Relaxed structures from a DFT study of Ru substituting for Sc at the Σ5 (210)[001] symmetric tilt grain boundary in L12 Al3Sc

They can include metastable forms and reference structures, such as a clean host or a free molecule. Learned potentials proposed many of the starting structures, and made any amorphous part.

A slab (Al126RuSc41), relaxed in r2SCAN with the first 24 atoms held:
168
Lattice="12.2598 0 0 0 9.1379 0 0 0 38.92" pbc="T T F"
Al 0.001 6.84 17.536
Al 4.088 6.84 17.536
Al 8.174 6.84 17.536
Al 2.044 8.568 18.208
Al 6.131 8.568 18.208
Al 10.217 8.568 18.208
Sc 0.001 3.914 18.576
Sc 4.088 3.914 18.576
Sc 8.174 3.914 18.576
Al 2.044 6.105 19.265
Al 6.131 6.105 19.265
Al 10.217 6.105 19.265
Al 2.044 1.536 19.653
Al 6.131 1.536 19.653
Al 10.217 1.536 19.653
Sc 0.001 8.483 20.342
Sc 4.088 8.483 20.342
Sc 8.174 8.483 20.342
Al 2.044 3.999 20.71
Al 6.131 3.999 20.71
Al 10.217 3.999 20.71
Al 0.001 2.271 21.382
Al 4.088 2.271 21.382
Al 8.174 2.271 21.382
Al 2.038 7.72 6.491
Al 6.124 7.72 6.491
Al 10.211 7.72 6.491
Sc 4.082 0.464 7.272
Sc 8.169 0.464 7.272
Sc 12.256 0.464 7.272
Al 2.037 5.133 7.479
Al 6.124 5.133 7.478
Al 10.21 5.133 7.478
Al 4.082 6.811 8.111
Al 8.168 6.811 8.111
Al 12.255 6.811 8.111
Al 2.041 2.31 8.266
Al 6.127 2.31 8.266
Al 10.214 2.31 8.266
Al 2.04 8.658 9.118
Al 6.126 8.658 9.118
Al 10.213 8.658 9.119
Sc 4.083 4.13 9.238
Sc 8.169 4.13 9.238
Sc 12.256 4.13 9.238
Al 4.083 1.379 10.036
Al 8.17 1.379 10.036
Al 12.256 1.379 10.036
Al 2.039 5.966 10.127
Al 6.126 5.966 10.126
Al 10.212 5.966 10.127
Al 2.04 3.199 11.014
Al 6.127 3.199 11.014
Al 10.213 3.199 11.014
Sc 4.083 7.789 11.017
Sc 8.169 7.789 11.017
Sc 12.256 7.789 11.017
Al 2.041 0.477 11.905
Al 6.127 0.477 11.905
Al 10.214 0.477 11.905
Al 4.083 5.046 11.951
Al 8.17 5.046 11.951
Al 12.256 5.046 11.951
Sc 4.084 2.299 12.838
Sc 8.17 2.299 12.838
Sc 12.257 2.299 12.837
Al 2.041 6.866 12.858
Al 6.127 6.866 12.858
Al 10.214 6.866 12.858
Al 2.041 4.128 13.799
Al 6.128 4.128 13.798
Al 10.214 4.128 13.799
Al 4.084 8.695 13.764
Al 8.17 8.695 13.764
Al 12.257 8.695 13.764
Al 2.04 1.369 14.644
Al 6.127 1.37 14.644
Al 10.213 1.37 14.644
Sc 4.085 5.964 14.72
Sc 8.171 5.964 14.72
Sc 12.258 5.964 14.72
Al -0.001 3.232 15.618
Al 4.086 3.232 15.618
Al 8.172 3.232 15.618
Al 2.041 7.781 15.586
Al 6.127 7.781 15.585
Al 10.214 7.781 15.586
Sc 0 0.466 16.505
Sc 4.086 0.466 16.505
Sc 8.173 0.466 16.505
Al 2.043 5.036 16.596
Al 6.129 5.037 16.596
Al 10.215 5.036 16.596
Al 2.043 2.369 17.191
Al 6.13 2.369 17.191
Al 10.217 2.369 17.192
Al 2.048 6.944 21.725
Al 6.13 6.941 21.73
Al 10.214 6.944 21.725
Al 2.046 0.474 22.321
Al 6.13 0.467 22.326
Al 10.214 0.474 22.322
Sc 0 5.045 22.405
Sc 4.088 5.039 22.413
Sc 8.173 5.039 22.412
Al 2.045 3.219 23.329
Al 6.128 3.22 23.34
Al 10.211 3.219 23.329
Al 0 7.811 23.289
Al 4.09 7.803 23.306
Al 8.17 7.803 23.306
Sc -0.001 1.412 24.185
Sc 4.09 1.398 24.207
Sc 8.168 1.398 24.207
Al 6.129 5.94 24.282
Al 2.043 5.952 24.273
Al 10.214 5.952 24.272
Al -0.001 4.152 25.143
Al 2.042 8.713 25.122
Al 6.129 8.691 25.127
Al 10.215 8.713 25.121
Al 4.094 4.137 25.159
Al 8.163 4.137 25.157
Al 2.044 2.302 26.048
Al 10.214 2.304 26.047
Al 6.128 2.31 26.07
Sc 0 6.891 26.05
Sc 4.078 6.874 26.095
Sc 8.178 6.874 26.095
Al 12.258 0.502 26.896
Al 4.073 0.474 26.979
Al 8.182 0.474 26.979
Al 6.13 5.045 27.023
Al 2.03 5.081 27.024
Al 10.229 5.081 27.022
Sc -0.001 3.24 27.854
Sc 4.063 3.226 27.905
Sc 8.192 3.226 27.903
Al 6.128 7.748 27.919
Al 1.996 7.814 27.943
Al 10.258 7.813 27.94
Al 2.034 1.362 28.759
Al 6.128 1.392 28.798
Al 10.222 1.363 28.755
Al 4.038 5.944 28.895
Al 8.22 5.944 28.893
Al 12.257 6.056 28.901
Ru 12.252 8.959 29.278
Sc 4.109 8.661 29.704
Sc 8.148 8.663 29.703
Al 2.009 4.082 29.768
Al 6.128 4.059 29.808
Al 10.248 4.083 29.767
Al 12.257 2.188 30.63
Al 6.13 6.815 30.664
Al 1.888 6.973 30.653
Al 10.371 6.975 30.656
Al 4.055 2.192 30.79
Al 8.201 2.194 30.788
Al 1.897 0.433 31.32
Al 10.355 0.436 31.323
Al 6.128 0.565 31.435
Sc 3.991 4.976 31.63
Sc 8.267 4.98 31.629
Sc 12.257 4.942 31.656
Al 1.942 2.986 32.371
Al 10.31 2.986 32.372
Al 6.13 3.139 32.415
